Relaxed crystal structures

RhPd4HgCd4 (R3m), relaxed in HSE06+D3:
{"group": "R3m", "cell": {"a": 4.502, "c": 27.511}, "sites": [["Hg", "3a", 0, 0, 0], ["Cd", "3a", 0, 0, 0.1982], ["Cd", "3a", 0, 0, 0.3999], ["Cd", "3a", 0, 0, 0.5991], ["Cd", "3a", 0, 0, 0.799], ["Rh", "3a", 0, 0, 0.0993], ["Pd", "3a", 0, 0, 0.2982], ["Pd", "3a", 0, 0, 0.4991], ["Pd", "3a", 0, 0, 0.7001], ["Pd", "3a", 0, 0, 0.8993]]}

RhPd4In4Ga (R3m), relaxed in HSE06+D3:
{"group": "R3m", "cell": {"a": 4.476, "c": 27.463}, "sites": [["Ga", "3a", 0, 0, 0], ["In", "3a", 0, 0, 0.2024], ["In", "3a", 0, 0, 0.4011], ["In", "3a", 0, 0, 0.603], ["In", "3a", 0, 0, 0.802], ["Pd", "3a", 0, 0, 0.0969], ["Rh", "3a", 0, 0, 0.3048], ["Pd", "3a", 0, 0, 0.5019], ["Pd", "3a", 0, 0, 0.6996], ["Pd", "3a", 0, 0, 0.9057]]}

Ni4RhGaAl4 (R3m), relaxed in HSE06+D3:
{"group": "R3m", "cell": {"a": 4.028, "c": 24.754}, "sites": [["Ga", "3a", 0, 0, 0], ["Al", "3a", 0, 0, 0.2052], ["Al", "3a", 0, 0, 0.4013], ["Al", "3a", 0, 0, 0.6026], ["Al", "3a", 0, 0, 0.8053], ["Rh", "3a", 0, 0, 0.1033], ["Ni", "3a", 0, 0, 0.303], ["Ni", "3a", 0, 0, 0.5027], ["Ni", "3a", 0, 0, 0.704], ["Ni", "3a", 0, 0, 0.9023]]}

RhPdCu3Be5 (R3m), relaxed in HSE06+D3:
{"group": "R3m", "cell": {"a": 3.783, "c": 23.353}, "sites": [["Be", "3a", 0, 0, 0], ["Be", "3a", 0, 0, 0.1995], ["Be", "3a", 0, 0, 0.4027], ["Be", "3a", 0, 0, 0.5967], ["Be", "3a", 0, 0, 0.8006], ["Rh", "3a", 0, 0, 0.0989], ["Pd", "3a", 0, 0, 0.3023], ["Cu", "3a", 0, 0, 0.4995], ["Cu", "3a", 0, 0, 0.7005], ["Cu", "3a", 0, 0, 0.8989]]}

Pd4PtCu4Zn (R3m), relaxed in HSE06+D3:
{"group": "R3m", "cell": {"a": 4.173, "c": 25.554}, "sites": [["Zn", "3a", 0, 0, 0], ["Cu", "3a", 0, 0, 0.2001], ["Cu", "3a", 0, 0, 0.4009], ["Cu", "3a", 0, 0, 0.5989], ["Cu", "3a", 0, 0, 0.8005], ["Pt", "3a", 0, 0, 0.1], ["Pd", "3a", 0, 0, 0.3002], ["Pd", "3a", 0, 0, 0.5], ["Pd", "3a", 0, 0, 0.6998], ["Pd", "3a", 0, 0, 0.9007]]}

Pd2Cu2Zn (R3m), relaxed in HSE06+D3:
{"group": "R3m", "cell": {"a": 4.154, "c": 25.522}, "sites": [["Zn", "3a", 0, 0, 0], ["Cu", "3a", 0, 0, 0.2005], ["Zn", "3a", 0, 0, 0.4041], ["Cu", "3a", 0, 0, 0.5988], ["Cu", "3a", 0, 0, 0.8037], ["Pd", "3a", 0, 0, 0.1019], ["Pd", "3a", 0, 0, 0.3018], ["Cu", "3a", 0, 0, 0.5024], ["Pd", "3a", 0, 0, 0.7016], ["Pd", "3a", 0, 0, 0.9007]]}

Pd4Cu5Zn (R3m), relaxed in r2SCAN:
{"group": "R3m", "cell": {"a": 4.187, "c": 25.751}, "sites": [["Cu", "3a", 0, 0, 0], ["Cu", "3a", 0, 0, 0.2001], ["Zn", "3a", 0, 0, 0.4018], ["Cu", "3a", 0, 0, 0.5992], ["Cu", "3a", 0, 0, 0.8033], ["Pd", "3a", 0, 0, 0.1021], ["Pd", "3a", 0, 0, 0.3007], ["Cu", "3a", 0, 0, 0.5019], ["Pd", "3a", 0, 0, 0.7013], ["Pd", "3a", 0, 0, 0.9]]}

Ru8PdPt (R3m), relaxed in r2SCAN:
{"group": "R3m", "cell": {"a": 2.714, "c": 64.941}, "sites": [["Ru", "3a", 0, 0, 0], ["Ru", "3a", 0, 0, 0.6985], ["Ru", "3a", 0, 0, 0.0646], ["Ru", "3a", 0, 0, 0.7642], ["Ru", "3a", 0, 0, 0.1301], ["Ru", "3a", 0, 0, 0.8297], ["Ru", "3a", 0, 0, 0.1958], ["Ru", "3a", 0, 0, 0.8943], ["Pt", "3a", 0, 0, 0.2625], ["Pd", "3a", 0, 0, 0.6322]]}

Ru8PdPt (R3m), relaxed in HSE06+D3:
{"group": "R3m", "cell": {"a": 2.669, "c": 63.814}, "sites": [["Ru", "3a", 0, 0, 0], ["Ru", "3a", 0, 0, 0.6985], ["Ru", "3a", 0, 0, 0.0646], ["Ru", "3a", 0, 0, 0.7642], ["Ru", "3a", 0, 0, 0.1301], ["Ru", "3a", 0, 0, 0.8297], ["Ru", "3a", 0, 0, 0.1959], ["Ru", "3a", 0, 0, 0.8943], ["Pt", "3a", 0, 0, 0.2627], ["Pd", "3a", 0, 0, 0.6323]]}

Ru7RhPt2 (R3m), relaxed in r2SCAN:
{"group": "R3m", "cell": {"a": 2.714, "c": 65.297}, "sites": [["Ru", "3a", 0, 0, 0], ["Ru", "3a", 0, 0, 0.6985], ["Ru", "3a", 0, 0, 0.0643], ["Ru", "3a", 0, 0, 0.7637], ["Ru", "3a", 0, 0, 0.1297], ["Ru", "3a", 0, 0, 0.8289], ["Ru", "3a", 0, 0, 0.1944], ["Rh", "3a", 0, 0, 0.8936], ["Pt", "3a", 0, 0, 0.2622], ["Pt", "3a", 0, 0, 0.6322]]}

Ru5Os3PdPt (R3m), relaxed in r2SCAN:
{"group": "R3m", "cell": {"a": 2.724, "c": 65.244}, "sites": [["Ru", "3a", 0, 0, 0], ["Ru", "3a", 0, 0, 0.6984], ["Os", "3a", 0, 0, 0.0646], ["Ru", "3a", 0, 0, 0.7643], ["Os", "3a", 0, 0, 0.1303], ["Ru", "3a", 0, 0, 0.8301], ["Os", "3a", 0, 0, 0.1964], ["Ru", "3a", 0, 0, 0.8949], ["Pt", "3a", 0, 0, 0.263], ["Pd", "3a", 0, 0, 0.6325]]}

Ru5Os3PdPt (R3m), relaxed in HSE06+D3:
{"group": "R3m", "cell": {"a": 2.683, "c": 64.102}, "sites": [["Ru", "3a", 0, 0, 0], ["Ru", "3a", 0, 0, 0.6984], ["Os", "3a", 0, 0, 0.0646], ["Ru", "3a", 0, 0, 0.7645], ["Os", "3a", 0, 0, 0.1305], ["Ru", "3a", 0, 0, 0.8304], ["Os", "3a", 0, 0, 0.1967], ["Ru", "3a", 0, 0, 0.8953], ["Pt", "3a", 0, 0, 0.2633], ["Pd", "3a", 0, 0, 0.6326]]}

Ru5Os3PdPt (R-3m), relaxed in HSE06+D3:
{"group": "R-3m", "cell": {"a": 2.684, "c": 128.233}, "sites": [["Ru", "6c", 0, 0, 0.3415], ["Os", "6c", 0, 0, 0.6912], ["Ru", "6c", 0, 0, 0.3743], ["Ru", "6c", 0, 0, 0.7241], ["Os", "6c", 0, 0, 0.407], ["Ru", "6c", 0, 0, 0.757], ["Os", "6c", 0, 0, 0.4402], ["Ru", "6c", 0, 0, 0.7895], ["Pt", "6c", 0, 0, 0.4734], ["Pd", "6c", 0, 0, 0.1579]]}

Ru5Os3PdPt (Pm), relaxed in HSE06+D3:
{"group": "Pm", "cell": {"a": 4.649, "b": 2.681, "c": 21.438, "beta": 94.11}, "sites": [["Ru", "1a", 0, 0, 0], ["Ru", "1b", 0.4972, 0.5, 0.0006], ["Os", "1a", 0.6987, 0, 0.0952], ["Ru", "1b", 0.1963, 0.5, 0.0961], ["Os", "1a", 0.0617, 0, 0.1945], ["Ru", "1b", 0.5633, 0.5, 0.1943], ["Os", "1a", 0.763, 0, 0.2939], ["Ru", "1b", 0.2627, 0.5, 0.294], ["Os", "1a", 0.127, 0, 0.392], ["Ru", "1b", 0.6273, 0.5, 0.3921], ["Os", "1a", 0.8288, 0, 0.4915], ["Ru", "1b", 0.3275, 0.5, 0.4918], ["Os", "1a", 0.1922, 0, 0.5907], ["Ru", "1b", 0.6947, 0.5, 0.59], ["Ru", "1a", 0.8909, 0, 0.6861], ["Ru", "1b", 0.3938, 0.5, 0.6855], ["Pt", "1a", 0.2614, 0, 0.7899], ["Pt", "1b", 0.7615, 0.5, 0.7897], ["Pd", "1a", 0.6301, 0, 0.8975], ["Pd", "1b", 0.1296, 0.5, 0.8978]]}
